Relaxed structures: Pmmn Ag3Sn(100) on Pbcn CaNb2O6(100)

1 cell of Ag3Sn(100) on 1 of CaNb2O6(100), with [001] along [001]; the film is strained by +0.8% and −4.7% in the plane and +2.6% along its normal. The learned potential PET-MAD placed the film on the substrate, for up to three pairs of terminations. DFT then relaxed up to 6 Å on each side of the interface, with the rest of the substrate held and the rest of the film rigid, and the same atoms of each slab alone.

The strained slab of Pmmn Ag3Sn(100) alone (15 Ag and 5 Sn atoms), relaxed in r2SCAN+rVV10:
20
Lattice="5.2063 0 0 0 5.7365 0 0 0 24" pbc="T T F"
Sn 5.106 1.221 6.963
Ag 2.488 2.651 7.107
Ag 5.128 4.089 7.062
Ag 2.488 5.526 7.107
Ag 3.373 1.22 9.537
Ag 0.78 2.635 9.529
Ag 0.781 5.54 9.532
Sn 3.384 4.088 9.559
Sn 5.085 1.22 11.998
Ag 2.474 2.66 11.998
Ag 5.143 4.088 11.999
Ag 2.478 5.517 12
Sn 3.383 4.091 14.432
Ag 3.389 1.222 14.459
Ag 0.778 2.629 14.468
Ag 0.778 5.551 14.469
Ag 2.491 2.654 16.854
Ag 5.137 4.091 16.911
Ag 2.495 5.529 16.854
Sn 5.123 1.224 17.125
